Computed properties of K3Y2LuTe6 (C2/m)

This crystal was derived from CsLuTe2 (R-3m; itself a constructed crystal) by replacing Cs by K, then replacing 66.7% of the Lu by Y in an ordered pattern.

How was it computed?
r2SCAN: meta-GGA DFT, gave the structure
HSE06: hybrid DFT, relaxed for itself
PBEsol: plane-wave DFT, relaxed for itself

Computing times, on virtual CPUs of a shared AMD EPYC server
Method | k-points | One run
r2SCAN | 4×4×3 | 96 s on 1 CPU
PBEsol | 4×4×3 | 64 s on 1 CPU
r2SCAN+rVV10 | 4×4×3 | 33 s on 2 CPUs
DD-r2SCANH | 2×2×2 | 60 s on 2 CPUs
HSE06 | 2×2×2 | 87 s on 1 CPU
One run is the wall time to compute the 12-atom cell from scratch, at fixed geometry with those k-points, plus any analysis of its bands, orbitals and charges, which differs between methods. One run of DD-r2SCANH leaves out the run for its permittivity. Semilocal runs correct the energies, forces and stresses of HSE06 for a coarse k-mesh, and a single run's time leaves them out.

Spin-orbit coupling is left out of the properties listed below, though the crystal holds Te. The HSE06 k-mesh is coarse, which can put its gap about 0.05 eV off.

What does the calculation predict?
Property | r2SCAN | HSE06 | PBEsol
Band gap (eV) | 1.69 | 2.04 | 1.14
Formation energy (eV/atom) | −1.650 | −1.610 | −1.372
Volume per atom (Å³) | 35.29 | 35.36 | 33.89
Mean static permittivity | 11.7 | n/a | 13.3
Bulk modulus (GPa) | n/a | 30 | 30
Harmonic-mean hole mass (m_e) | 0.36 | 0.34 | 0.31

In r2SCAN the gap is indirect; the valence edge is mainly Te p.

What is known of its stability?
At 0 K, r2SCAN finds no imaginary vibration at the zone centre.

Where are the atoms?
data_K3Y2LuTe6
_symmetry_space_group_name_H-M 'C2/m'
_symmetry_Int_Tables_number 12
_cell_length_a 7.737
_cell_length_b 13.401
_cell_length_c 8.566
_cell_angle_alpha 90
_cell_angle_beta 107.53
_cell_angle_gamma 90
loop_
_atom_site_label
_atom_site_fract_x
_atom_site_fract_y
_atom_site_fract_z
Te1 0.241 0 0.7087
Te2 0.2663 0.1644 0.2918
K1 0 0.3319 0
K2 0 0 0
Y1 0 0.1665 0.5
Lu1 0 0.5 0.5

K has 6 Te at 3.50 to 3.54 Å; Y has 6 Te at 3.10 to 3.11 Å; Lu has 6 Te at 3.06 Å.